Relaxed structures: F-43m InP(100) on Fd-3m Si(100)

4 cells of InP(100) on 5 of Si(100), with [011] along [01-3]; the film is strained by +3.2% and +3.2% in the plane and −3.9% along its normal. The learned potential PET-MAD placed the film on the substrate, for up to three pairs of terminations. DFT then relaxed up to 6 Å on each side of the interface, with the rest of the substrate held and the rest of the film rigid, and the same atoms of each slab alone.

The strained slab of F-43m InP(100) alone (32 In and 32 P atoms), relaxed in r2SCAN+rVV10:
64
Lattice="3.8403 7.6806 0 -7.6806 3.8403 0 0 0 38.4" pbc="T T F"
P -2.964 2.341 7.539
P -4.736 8.028 7.53
In -2.113 3.726 9.33
In -5.473 6.583 9.325
In 0.276 8.507 9.327
In -4.025 9.481 9.329
P 0.044 3.23 10.673
P -3.797 5.157 10.686
P 1.964 7.078 10.673
P -1.878 8.99 10.686
In -0.903 1.307 12.121
In -4.78 3.244 12.118
In 0.98 5.166 12.116
In -2.825 7.067 12.124
P -2.843 2.275 13.542
P -6.683 4.195 13.542
P -0.922 6.115 13.542
P -4.763 8.035 13.542
In -1.883 4.195 14.957
In -5.723 6.115 14.957
In 0.038 8.035 14.957
In -3.803 9.955 14.957
P 0.038 3.235 16.372
P -3.803 5.155 16.372
P 1.958 7.075 16.372
P -1.883 8.995 16.372
In -0.922 1.314 17.786
In -4.763 3.235 17.786
In 0.998 5.155 17.786
In -2.843 7.075 17.786
P -2.843 2.275 19.201
P -6.683 4.195 19.201
P -0.922 6.115 19.201
P -4.763 8.035 19.201
In -1.883 4.195 20.616
In -5.723 6.115 20.616
In 0.038 8.035 20.616
In -3.803 9.955 20.616
P 0.038 3.235 22.03
P -3.803 5.155 22.03
P 1.958 7.075 22.03
P -1.883 8.995 22.03
In -0.922 1.314 23.445
In -4.763 3.235 23.445
In 0.998 5.155 23.445
In -2.843 7.075 23.445
P -2.843 2.275 24.86
P -6.683 4.195 24.86
P -0.922 6.115 24.86
P -4.763 8.035 24.86
In -1.898 4.171 26.267
In -5.714 6.142 26.272
In 0.047 8.063 26.272
In -3.818 9.932 26.267
P 0.031 3.237 27.712
P -3.806 5.151 27.711
P 1.955 7.071 27.711
P -1.889 8.998 27.712
In -0.467 1.081 29.032
In -5.235 3.467 29.043
In 0.526 5.388 29.043
In -2.388 6.842 29.032
P -6.68 4.232 30.842
P -0.92 6.152 30.842

The interface (10 H, 32 In, 32 P and 85 Si atoms), relaxed in r2SCAN+rVV10:
159
Lattice="3.8403 7.6806 0 -7.6806 3.8403 0 0 0 60.48" pbc="T T F"
H -1.918 1.659 7.598
H -5.758 5.5 7.598
H -1.918 5.5 7.598
H 1.923 5.5 7.598
H -1.918 9.34 7.598
H -5.766 3.691 8.748
H -1.926 3.691 8.748
H -5.766 7.531 8.748
H -1.926 7.531 8.748
H 1.915 7.531 8.748
Si -1.921 2.223 8.971
Si -5.761 6.063 8.971
Si -1.92 6.063 8.971
Si 1.92 6.063 8.971
Si -1.921 9.904 8.971
Si -0.001 1.895 10.263
Si -3.842 5.736 10.263
Si -0.001 5.736 10.263
Si -3.842 9.576 10.263
Si -0.001 9.576 10.263
Si -3.84 3.818 11.619
Si 0 3.818 11.619
Si -3.84 7.658 11.619
Si 0 7.658 11.619
Si -3.84 11.498 11.619
Si -5.761 3.842 12.975
Si -1.921 3.842 12.975
Si 1.92 3.842 12.975
Si -1.921 7.683 12.975
Si 1.92 7.683 12.975
Si -1.92 1.92 14.33
Si -5.76 5.76 14.33
Si -1.92 5.76 14.33
Si 1.92 5.76 14.33
Si -1.92 9.601 14.33
Si -3.84 1.92 15.687
Si 0 1.92 15.687
Si -3.84 5.76 15.687
Si 0 5.76 15.687
Si -3.84 9.601 15.687
Si 0 0 17.045
Si -3.84 3.84 17.045
Si 0 3.84 17.045
Si -3.84 7.681 17.045
Si 0 7.681 17.045
Si -5.76 3.84 18.403
Si -1.92 3.84 18.403
Si 1.92 3.84 18.403
Si -1.92 7.681 18.403
Si 1.92 7.681 18.403
Si -1.92 1.92 19.761
Si -5.76 5.76 19.761
Si -1.92 5.76 19.761
Si 1.92 5.76 19.761
Si -1.92 9.601 19.761
Si -3.84 1.92 21.118
Si 0 1.92 21.118
Si -3.84 5.76 21.118
Si 0 5.76 21.118
Si -3.84 9.601 21.118
Si 0 0 22.476
Si -3.84 3.84 22.476
Si 0 3.84 22.476
Si -3.84 7.681 22.476
Si 0 7.681 22.476
Si -5.76 3.84 23.834
Si -1.92 3.84 23.834
Si 1.92 3.84 23.834
Si -1.92 7.681 23.834
Si 1.92 7.681 23.834
Si -1.92 1.92 25.192
Si -5.76 5.76 25.192
Si -1.92 5.76 25.192
Si 1.92 5.76 25.192
Si -1.92 9.601 25.192
Si -0.002 2.017 26.519
Si -3.85 9.526 26.497
Si -3.83 1.936 26.604
Si -3.816 5.664 26.556
Si -0.02 5.805 26.577
Si -0.001 0.009 27.663
Si -3.849 7.582 27.85
Si -0.057 3.916 27.972
Si -0.009 7.712 27.983
Si -3.803 3.81 28.067
Si 2.065 7.656 29.132
Si -5.91 3.859 29.156
Si -5.748 7.632 29.208
Si -1.997 7.723 29.302
Si -1.888 3.874 29.566
Si 2.643 5.713 30.316
Si -6.497 5.751 30.438
Si -2.643 9.667 30.501
Si -1.22 1.749 30.625
Si -1.763 5.982 30.821
In 0.7 6.174 31.87
In -4.958 4.795 32.207
P -3.091 6.347 32.708
P 1.958 8.399 32.65
P -1.866 10.092 32.673
P 0.139 3.954 32.94
In -3.776 11.209 34.07
In 0.126 9.228 34.188
In -5.559 7.397 34.324
In -1.537 5.177 34.357
P -6.425 5.298 35.61
P -4.501 9.269 35.646
P -2.694 3.36 35.713
P -0.696 7.258 35.663
In -0.705 2.451 37.084
In -4.546 4.371 37.084
In 1.215 6.291 37.084
In -2.626 8.211 37.084
P 0.255 4.371 38.499
P -3.586 6.291 38.499
P 2.175 8.211 38.499
P -1.666 10.131 38.499
In -1.666 5.331 39.913
In -5.506 7.251 39.913
In 0.255 9.171 39.913
In -3.586 11.091 39.913
P -2.626 3.411 41.328
P -6.466 5.331 41.328
P -0.705 7.251 41.328
P -4.546 9.171 41.328
In -0.705 2.451 42.743
In -4.546 4.371 42.743
In 1.215 6.291 42.743
In -2.626 8.211 42.743
P 0.255 4.371 44.157
P -3.586 6.291 44.157
P 2.175 8.211 44.157
P -1.666 10.131 44.157
In -1.666 5.331 45.572
In -5.506 7.251 45.572
In 0.255 9.171 45.572
In -3.586 11.091 45.572
P -2.626 3.411 46.987
P -6.466 5.331 46.987
P -0.705 7.251 46.987
P -4.546 9.171 46.987
In -0.705 2.451 48.401
In -4.546 4.371 48.401
In 1.215 6.291 48.401
In -2.626 8.211 48.401
P 0.253 4.367 49.811
P -3.583 6.295 49.811
P 2.177 8.216 49.811
P -1.667 10.128 49.811
In -1.663 5.332 51.243
In -5.505 7.255 51.243
In 0.256 9.175 51.243
In -3.583 11.092 51.243
P -2.835 3.521 52.742
P -6.242 5.224 52.741
P -0.482 7.144 52.741
P -4.755 9.281 52.742
In -0.703 2.442 52.904
In -2.623 8.203 52.904

The strained slab of F-43m InP(100) alone (32 In and 32 P atoms), relaxed in r2SCAN+rVV10:
64
Lattice="3.8403 7.6806 0 -7.6806 3.8403 0 0 0 33.6" pbc="T T F"
In -4.547 4.365 6.575
In 1.213 6.285 6.577
P 0.143 4.148 6.766
P -3.478 6.503 6.764
P 2.282 8.423 6.766
P -1.777 9.908 6.763
In -1.668 5.324 8.282
In -5.508 7.244 8.282
In 0.251 9.165 8.282
In -3.588 11.084 8.282
P -2.628 3.403 9.724
P -6.467 5.323 9.724
P -0.707 7.243 9.725
P -4.548 9.164 9.724
In -0.707 2.443 11.142
In -4.548 4.363 11.142
In 1.213 6.283 11.142
In -2.627 8.203 11.142
P 0.253 4.363 12.556
P -3.588 6.283 12.556
P 2.173 8.203 12.556
P -1.667 10.123 12.556
In -1.667 5.323 13.971
In -5.508 7.243 13.971
In 0.253 9.163 13.971
In -3.588 11.083 13.971
P -2.627 3.403 15.386
P -6.468 5.323 15.386
P -0.707 7.243 15.386
P -4.548 9.163 15.386
In -0.707 2.443 16.8
In -4.548 4.363 16.8
In 1.213 6.283 16.8
In -2.627 8.203 16.8
P 0.253 4.363 18.215
P -3.588 6.283 18.215
P 2.173 8.203 18.215
P -1.667 10.123 18.215
In -1.667 5.323 19.63
In -5.508 7.243 19.63
In 0.253 9.163 19.63
In -3.588 11.083 19.63
P -2.627 3.403 21.045
P -6.468 5.323 21.045
P -0.707 7.243 21.045
P -4.548 9.163 21.045
In -0.707 2.443 22.459
In -4.548 4.363 22.459
In 1.213 6.283 22.459
In -2.627 8.203 22.459
P 0.251 4.359 23.869
P -3.585 6.287 23.869
P 2.175 8.207 23.869
P -1.669 10.12 23.869
In -1.665 5.324 25.301
In -5.506 7.247 25.301
In 0.254 9.167 25.301
In -3.585 11.084 25.301
P -2.837 3.513 26.8
P -6.244 5.216 26.799
P -0.484 7.136 26.799
P -4.757 9.273 26.8
In -0.705 2.434 26.962
In -2.625 8.194 26.962
